Relaxed structures from a DFT study of the aqueous equilibrium C5H10NO4⁺ ⇌ C5H9NO4 + H⁺; ligand, in any protonation state: L-glutamate

They can include metastable forms and fragments. Learned potentials proposed many of the starting structures.

A dissolved species (5 C, 10 H, 1 N and 4 O atoms, charge +1, singlet), relaxed in B3LYP-D4 in a continuum of water:
20
pbc="F F F"
N -1.155 0.164 1.532
C -1.197 -0.512 0.206
C -0.723 0.424 -0.923
C 0.783 0.599 -1.139
C 1.566 1.31 -0.067
O 2.737 1.761 -0.506
O 1.216 1.457 1.098
C -0.413 -1.813 0.297
O -0.494 -2.511 -0.826
O 0.205 -2.16 1.282
H -0.233 0.646 1.65
H -1.302 -0.494 2.309
H -2.246 -0.779 0.014
H -1.208 1.401 -0.77
H -1.136 0.019 -1.857
H 1.285 -0.375 -1.284
H 0.946 1.143 -2.081
H -1.888 0.883 1.586
H 0.026 -3.336 -0.748
H 3.232 2.173 0.229

A dissolved species (5 C, 10 H, 1 N and 4 O atoms, charge +1, singlet), relaxed in B3LYP-D4 in a continuum of water:
20
pbc="F F F"
N -0.586 -1.037 1.434
C -1.183 -0.651 0.122
C -1.014 0.856 -0.151
C 0.336 1.349 -0.683
C 1.518 1.29 0.25
O 1.616 0.574 1.239
O 2.503 2.098 -0.128
C -0.645 -1.498 -1.022
O -1.133 -1.455 -2.132
O 0.396 -2.249 -0.687
H -1.148 -0.642 2.2
H 0.376 -0.633 1.519
H -2.258 -0.871 0.188
H -1.291 1.396 0.768
H -1.77 1.119 -0.904
H 0.637 0.793 -1.589
H 0.228 2.393 -1.012
H -0.552 -2.056 1.572
H 3.268 1.995 0.471
H 0.703 -2.772 -1.455

A dissolved species (5 C, 10 H, 1 N and 4 O atoms, charge +1, singlet), relaxed in B3LYP-D4 in a continuum of water:
20
pbc="F F F"
N 1.085 1.135 -1.011
C -0.009 0.175 -1.342
C 0.188 -1.172 -0.621
C -0.251 -1.284 0.843
C 0.52 -0.496 1.869
O 0.356 -0.966 3.101
O 1.208 0.492 1.644
C -1.386 0.769 -1.08
O -1.354 1.922 -0.424
O -2.401 0.207 -1.435
H 0.908 2.079 -1.378
H 1.97 0.806 -1.419
H 0.047 -0.003 -2.425
H -0.393 -1.912 -1.187
H 1.246 -1.458 -0.732
H -1.308 -0.988 0.967
H -0.214 -2.342 1.143
H 1.219 1.173 0.026
H -2.26 2.26 -0.278
H 0.829 -0.398 3.741

A dissolved species (5 C, 10 H, 1 N and 4 O atoms, charge +1, singlet), relaxed in B3LYP-D4 in a continuum of water:
20
pbc="F F F"
N -0.088 -1.294 1.921
C 0.272 -0.406 0.774
C -0.968 -0.219 -0.12
C -0.725 0.573 -1.4
C 0.192 -0.101 -2.39
O 0.636 0.742 -3.327
O 0.489 -1.282 -2.378
C 0.838 0.917 1.268
O 0.413 1.248 2.482
O 1.575 1.598 0.588
H 0.713 -1.463 2.547
H -0.404 -2.212 1.574
H 1.073 -0.916 0.222
H -1.752 0.284 0.467
H -1.338 -1.225 -0.371
H -1.689 0.702 -1.922
H -0.355 1.589 -1.205
H -0.852 -0.901 2.49
H 1.186 0.256 -3.972
H 0.786 2.109 2.755

A dissolved species with 12 outer waters (5 C, 34 H, 1 N and 16 O atoms, charge +1, singlet), relaxed in B3LYP-D4 in a continuum of water:
56
pbc="F F F"
N -2.391 0.339 -0.234
C -2.169 0.06 -1.675
C -1.524 1.275 -2.39
C 0.009 1.302 -2.448
C 0.731 1.179 -1.128
O 1.91 0.627 -1.218
O 0.245 1.57 -0.06
C -1.317 -1.19 -1.841
O -1.399 -1.713 -3.032
O -0.583 -1.601 -0.946
H -1.515 0.633 0.221
H -2.769 -0.48 0.295
H -3.155 -0.132 -2.118
H -1.914 2.186 -1.913
H -1.888 1.285 -3.425
H 0.397 0.526 -3.122
H 0.327 2.266 -2.883
H -3.065 1.137 -0.127
H -0.734 -2.49 -3.176
H 2.36 0.423 -0.318
O 0.249 -3.644 -3.446
H 0.961 -3.533 -2.767
H 0.686 -3.544 -4.306
O -3.142 -1.8 1.478
H -2.224 -1.818 1.835
H -3.7 -1.516 2.217
O 3.217 -0.194 0.828
H 3.294 0.347 1.645
H 2.844 -1.065 1.129
O 4.222 -1.648 -1.452
H 4.116 -1.039 -0.695
H 4.334 -1.068 -2.221
O -1.511 3.692 0.752
H -0.939 3.021 0.33
H -1.417 3.503 1.717
O -1.146 2.971 3.411
H -0.585 2.181 3.209
H -1.953 2.613 3.81
O 1.822 -3.047 -1.29
H 2.629 -2.502 -1.45
H 1.087 -2.415 -1.152
O -3.932 2.664 0.054
H -4.53 2.684 0.817
H -3.113 3.141 0.35
O 0.437 0.884 2.591
H 1.357 0.95 2.928
H 0.503 1.142 1.644
O 2.22 -2.642 1.535
H 1.296 -2.399 1.772
H 2.139 -2.992 0.624
O -0.385 -1.668 1.873
H -0.122 -0.779 2.214
H -0.417 -1.554 0.902
O 3.146 1.15 3.27
H 3.456 2.064 3.377
H 3.546 0.659 4.005

A dissolved species with 12 outer waters (5 C, 34 H, 1 N and 16 O atoms, charge +1, singlet), relaxed in B3LYP-D4 in a continuum of water:
56
pbc="F F F"
N -1.199 1.082 -0.392
C -1.149 0.405 -1.711
C -0.567 1.299 -2.827
C 0.96 1.423 -2.889
C 1.598 2.101 -1.701
O 2.806 1.663 -1.415
O 1.04 2.989 -1.061
C -0.371 -0.896 -1.567
O -0.629 -1.754 -2.511
O 0.442 -1.067 -0.662
H -0.266 1.269 -0.011
H -1.698 0.508 0.328
H -2.186 0.159 -1.976
H -1.034 2.291 -2.738
H -0.906 0.876 -3.782
H 1.444 0.45 -3.051
H 1.219 2.042 -3.766
H -1.693 2.004 -0.438
H -0.042 -2.608 -2.461
H 3.143 2.055 -0.545
O 2.567 4.441 2.306
H 2.657 4.359 3.268
H 1.61 4.275 2.119
O -2.767 -4.645 0.251
H -2.494 -3.971 0.919
H -3.253 -4.15 -0.426
O 0.038 3.743 1.449
H -0.116 2.903 1.957
H 0.464 3.453 0.616
O 0.734 -3.901 -2.519
H 1.662 -3.74 -2.286
H 0.386 -4.506 -1.812
O 0.746 -3.291 1.029
H 0.526 -4.108 0.53
H 0.747 -2.584 0.352
O -0.272 -5.398 -0.51
H -1.223 -5.21 -0.291
H -0.158 -6.358 -0.454
O 3.589 2.309 0.991
H 4.533 2.216 1.19
H 3.273 3.114 1.486
O -1.708 -2.849 2.076
H -0.767 -2.993 1.78
H -1.743 -3.155 2.996
O 1.824 0.161 1.571
H 2.456 0.873 1.335
H 1.439 -0.151 0.73
O -2.318 3.664 -0.064
H -1.589 3.849 0.573
H -3.126 3.655 0.471
O -2.346 -0.221 1.793
H -3.292 -0.117 1.975
H -2.145 -1.184 1.92
O -0.272 1.411 2.84
H -1.059 0.885 2.583
H 0.487 0.927 2.43

A dissolved species with 12 outer waters (5 C, 34 H, 1 N and 16 O atoms, charge +1, singlet), relaxed in B3LYP-D4 in a continuum of water:
56
pbc="F F F"
N -2.15 0.467 0.68
C -2.204 -0.013 -0.721
C -2.04 1.159 -1.718
C -0.618 1.485 -2.179
C 0.401 1.831 -1.122
O 1.628 1.858 -1.598
O 0.133 2.067 0.055
C -1.162 -1.105 -0.925
O -1.246 -1.674 -2.102
O -0.326 -1.38 -0.078
H -1.311 1.052 0.82
H -2.143 -0.31 1.377
H -3.194 -0.466 -0.868
H -2.516 2.044 -1.268
H -2.623 0.917 -2.616
H -0.196 0.666 -2.781
H -0.653 2.35 -2.862
H -2.996 1.048 0.895
H -0.431 -2.265 -2.28
H 2.342 2.081 -0.909
O -4.74 -0.09 3.439
H -5.464 -0.729 3.353
H -3.915 -0.61 3.284
O 4.168 -0.477 -0.505
H 4.108 0.491 -0.355
H 3.686 -0.618 -1.355
O 2.616 -0.715 -2.798
H 2.092 0.074 -2.574
H 2 -1.476 -2.72
O -4.548 1.733 1.404
H -4.472 2.618 1.792
H -4.704 1.125 2.171
O 3.493 2.538 2.587
H 3.192 3.403 2.904
H 2.691 1.954 2.62
O -2.322 -1.287 2.889
H -2.166 -2.243 2.912
H -1.603 -0.872 3.439
O -0.393 0.006 4.253
H 0.214 0.388 3.567
H -0.759 0.77 4.724
O 0.862 -4.209 -5.034
H 0.285 -4.989 -5.057
H 1.729 -4.539 -5.32
O 1.338 0.901 2.343
H 0.924 1.347 1.576
H 1.702 0.056 1.963
O 0.922 -2.97 -2.633
H 1.199 -3.607 -1.956
H 0.913 -3.466 -3.494
O 2.229 -1.394 1.205
H 1.447 -1.528 0.639
H 2.947 -1.1 0.589
O 3.695 2.284 -0.083
H 4.291 2.948 -0.462
H 3.653 2.47 0.895
